Relaxed structures: Fm-3m Pt(111) on R-3c Ti2O3(0001)

13 cells of Pt(111) on 4 of Ti2O3(0001), with [13-4] along [1-210]; the film is strained by +1.5% and +1.5% in the plane and −1.8% along its normal. The learned potential PET-MAD placed the film on the substrate, for up to three pairs of terminations. DFT then relaxed up to 6 Å on each side of the interface, with the rest of the substrate held and the rest of the film rigid, and the same atoms of each slab alone.

The interface (O72Pt78Ti48), relaxed in r2SCAN+rVV10:
198
Lattice="10.1801 0 0 -5.09 8.8162 0 0 0 40.32" pbc="T T F"
Ti 2.548 1.467 7.139
Ti 7.638 1.467 7.139
Ti 0.003 5.875 7.139
Ti 5.093 5.875 7.139
O -0.802 1.516 7.639
O 4.287 1.516 7.639
O 1.632 2.947 7.63
O 6.723 2.947 7.63
O -0.827 4.346 7.633
O 4.263 4.346 7.633
O -3.348 5.924 7.639
O 1.743 5.924 7.639
O -0.913 7.355 7.63
O 4.178 7.355 7.63
O -3.372 8.754 7.633
O 1.718 8.754 7.633
Ti 2.546 4.401 8.675
Ti 7.636 4.401 8.675
Ti 0.001 8.809 8.675
Ti 5.091 8.809 8.675
Ti 0.002 2.942 8.816
Ti 5.091 2.942 8.816
Ti -2.544 7.35 8.816
Ti 2.547 7.35 8.816
O 0.798 1.437 9.907
O 5.888 1.437 9.907
O -1.696 2.998 9.912
O 3.394 2.998 9.912
O 0.9 4.373 9.915
O 5.99 4.373 9.915
O -1.747 5.846 9.907
O 3.343 5.846 9.907
O -4.241 7.406 9.912
O 0.849 7.406 9.912
O -1.645 8.782 9.915
O 3.445 8.782 9.915
Ti 2.545 1.466 10.931
Ti 7.635 1.466 10.931
Ti 0 5.875 10.931
Ti 5.09 5.875 10.931
Ti 2.545 4.406 11.202
Ti 7.635 4.406 11.202
Ti 0 8.814 11.202
Ti 5.09 8.814 11.202
O 1.744 0.083 12.22
O 6.834 0.083 12.22
O 4.146 1.469 12.22
O 9.236 1.469 12.22
O 1.744 2.856 12.22
O 6.834 2.856 12.22
O -0.801 4.491 12.22
O 4.289 4.491 12.22
O 1.601 5.878 12.22
O 6.691 5.878 12.22
O -0.801 7.264 12.22
O 4.289 7.264 12.22
Ti 0 2.939 13.212
Ti 5.09 2.939 13.212
Ti -2.545 7.347 13.212
Ti 2.545 7.347 13.212
Ti 2.545 1.469 13.522
Ti 7.635 1.469 13.522
Ti 0 5.878 13.522
Ti 5.09 5.878 13.522
O 0.801 1.552 14.514
O 5.891 1.552 14.514
O -1.601 2.939 14.514
O 3.489 2.939 14.514
O 0.801 4.326 14.514
O 5.891 4.326 14.514
O -1.744 5.96 14.514
O 3.346 5.96 14.514
O -4.146 7.347 14.514
O 0.944 7.347 14.514
O -1.744 8.734 14.514
O 3.346 8.734 14.514
Ti 10.178 0.002 15.494
Ti 2.543 4.407 15.49
Ti 7.632 4.405 15.495
Ti 0.001 8.814 15.496
Ti 0.003 2.936 15.825
Ti 5.092 2.94 15.825
Ti -2.542 7.346 15.831
Ti 2.545 7.345 15.825
O 1.611 0.027 16.789
O 6.707 0.035 16.784
O 4.246 1.37 16.77
O 9.341 1.38 16.785
O 1.776 2.99 16.779
O 6.86 2.99 16.785
O 4.157 4.444 16.781
O -0.935 4.453 16.768
O 1.704 5.783 16.782
O 6.805 5.786 16.788
O -0.779 7.406 16.79
O 4.327 7.397 16.768
Ti 2.561 1.5 17.883
Ti 7.633 1.469 17.91
Ti 0.018 5.845 17.884
Ti 5.056 5.874 17.882
Ti 5.109 0.017 18.093
Ti 10.157 0.001 18.09
Ti 2.544 4.404 18.12
Ti 7.645 4.381 18.094
O 8.433 0.003 18.94
O 5.969 1.514 18.941
O 3.398 2.881 18.941
O 8.505 2.888 18.942
O 0.798 4.427 18.935
O 3.443 5.905 18.934
O 3.365 0.047 18.978
O 0.915 1.467 18.965
O 5.908 4.463 18.966
O -1.641 5.884 18.976
O 0.819 7.288 18.966
O 5.917 7.292 18.976
Ti -2.544 7.348 19.754
Ti 0.022 2.849 19.995
Ti 5.146 3.002 19.989
Ti 2.466 7.364 19.986
Pt 4.485 0.576 22.044
Pt 1.7 1.238 22.02
Pt -1.027 1.895 21.981
Pt 6.455 2.56 21.988
Pt 3.669 3.253 21.995
Pt 0.974 3.978 21.994
Pt -1.757 4.586 22.036
Pt 5.662 5.258 22.026
Pt 2.939 5.948 21.987
Pt 0.197 6.673 22.031
Pt -2.57 7.328 22.05
Pt 4.834 7.999 22.036
Pt 2.134 8.712 21.982
Pt 8.788 0.316 24.298
Pt 6.034 0.992 24.302
Pt 3.29 1.681 24.294
Pt 0.553 2.361 24.311
Pt 8.001 3.037 24.298
Pt 5.264 3.699 24.315
Pt 2.522 4.391 24.308
Pt -0.209 5.071 24.298
Pt -2.963 5.741 24.304
Pt 4.479 6.41 24.294
Pt 1.745 7.106 24.312
Pt -1.001 7.776 24.308
Pt -3.75 8.461 24.303
Pt 2.915 0.085 26.516
Pt 0.172 0.768 26.533
Pt 7.613 1.442 26.497
Pt 4.867 2.127 26.527
Pt 2.136 2.795 26.524
Pt -0.6 3.48 26.523
Pt 6.833 4.154 26.536
Pt 4.094 4.84 26.525
Pt 1.345 5.513 26.528
Pt -1.395 6.191 26.518
Pt 6.05 6.873 26.52
Pt 3.308 7.54 26.523
Pt 0.569 8.227 26.537
Pt 4.489 0.539 28.717
Pt 1.748 1.217 28.717
Pt -0.993 1.895 28.717
Pt 6.446 2.574 28.717
Pt 3.705 3.252 28.717
Pt 0.965 3.93 28.717
Pt -1.776 4.608 28.717
Pt 5.663 5.286 28.717
Pt 2.922 5.964 28.717
Pt 0.182 6.643 28.717
Pt -2.559 7.321 28.717
Pt 4.88 7.999 28.717
Pt 2.139 8.677 28.717
Pt 8.796 0.312 30.924
Pt 6.055 0.99 30.924
Pt 3.314 1.669 30.924
Pt 0.574 2.347 30.924
Pt 8.013 3.025 30.924
Pt 5.272 3.703 30.924
Pt 2.531 4.381 30.924
Pt -0.21 5.059 30.924
Pt -2.95 5.737 30.924
Pt 4.489 6.416 30.924
Pt 1.748 7.094 30.924
Pt -0.993 7.772 30.924
Pt -3.733 8.45 30.924
Pt 2.923 0.083 33.171
Pt 0.182 0.761 33.171
Pt 7.621 1.439 33.171
Pt 4.88 2.117 33.171
Pt 2.14 2.796 33.171
Pt -0.601 3.474 33.171
Pt 6.838 4.152 33.171
Pt 4.097 4.83 33.171
Pt 1.357 5.508 33.171
Pt -1.384 6.186 33.171
Pt 6.055 6.864 33.171
Pt 3.314 7.543 33.171
Pt 0.573 8.221 33.171

The strained slab of Fm-3m Pt(111) alone (Pt78), relaxed in r2SCAN+rVV10:
78
Lattice="10.1801 0 0 -5.09 8.8162 0 0 0 25.6" pbc="T T F"
Pt 4.487 0.528 7.269
Pt 1.747 1.207 7.269
Pt -0.994 1.885 7.269
Pt 6.445 2.563 7.269
Pt 3.704 3.241 7.269
Pt 0.964 3.919 7.269
Pt -1.777 4.597 7.269
Pt 5.662 5.275 7.269
Pt 2.921 5.953 7.269
Pt 0.181 6.632 7.269
Pt -2.56 7.31 7.269
Pt 4.879 7.988 7.269
Pt 2.138 8.666 7.269
Pt 8.786 0.298 9.514
Pt 6.045 0.976 9.514
Pt 3.304 1.655 9.514
Pt 0.563 2.333 9.514
Pt 8.003 3.011 9.514
Pt 5.262 3.689 9.514
Pt 2.522 4.367 9.514
Pt -0.219 5.045 9.514
Pt -2.96 5.724 9.514
Pt 4.479 6.402 9.514
Pt 1.739 7.08 9.514
Pt -1.002 7.758 9.514
Pt -3.743 8.436 9.514
Pt 2.91 0.078 11.71
Pt 0.169 0.756 11.71
Pt 7.609 1.435 11.71
Pt 4.868 2.112 11.71
Pt 2.127 2.791 11.71
Pt -0.614 3.469 11.71
Pt 6.826 4.147 11.71
Pt 4.085 4.825 11.71
Pt 1.344 5.504 11.71
Pt -1.397 6.182 11.71
Pt 6.043 6.86 11.71
Pt 3.302 7.538 11.71
Pt 0.561 8.216 11.71
Pt 4.477 0.533 13.903
Pt 1.736 1.211 13.903
Pt -1.004 1.889 13.903
Pt 6.435 2.568 13.903
Pt 3.694 3.246 13.903
Pt 0.953 3.924 13.903
Pt -1.787 4.602 13.903
Pt 5.652 5.28 13.903
Pt 2.911 5.959 13.903
Pt 0.17 6.637 13.903
Pt -2.57 7.315 13.903
Pt 4.869 7.993 13.903
Pt 2.128 8.671 13.903
Pt 8.785 0.306 16.11
Pt 6.044 0.985 16.11
Pt 3.303 1.663 16.11
Pt 0.562 2.341 16.11
Pt 8.002 3.019 16.11
Pt 5.261 3.697 16.11
Pt 2.52 4.375 16.11
Pt -0.221 5.054 16.11
Pt -2.962 5.732 16.11
Pt 4.478 6.41 16.11
Pt 1.737 7.088 16.11
Pt -1.004 7.766 16.11
Pt -3.745 8.444 16.11
Pt 2.912 0.077 18.357
Pt 0.171 0.755 18.357
Pt 7.61 1.433 18.357
Pt 4.869 2.112 18.357
Pt 2.128 2.79 18.357
Pt -0.612 3.468 18.357
Pt 6.827 4.146 18.357
Pt 4.086 4.824 18.357
Pt 1.345 5.502 18.357
Pt -1.395 6.181 18.357
Pt 6.044 6.859 18.357
Pt 3.303 7.537 18.357
Pt 0.562 8.215 18.357
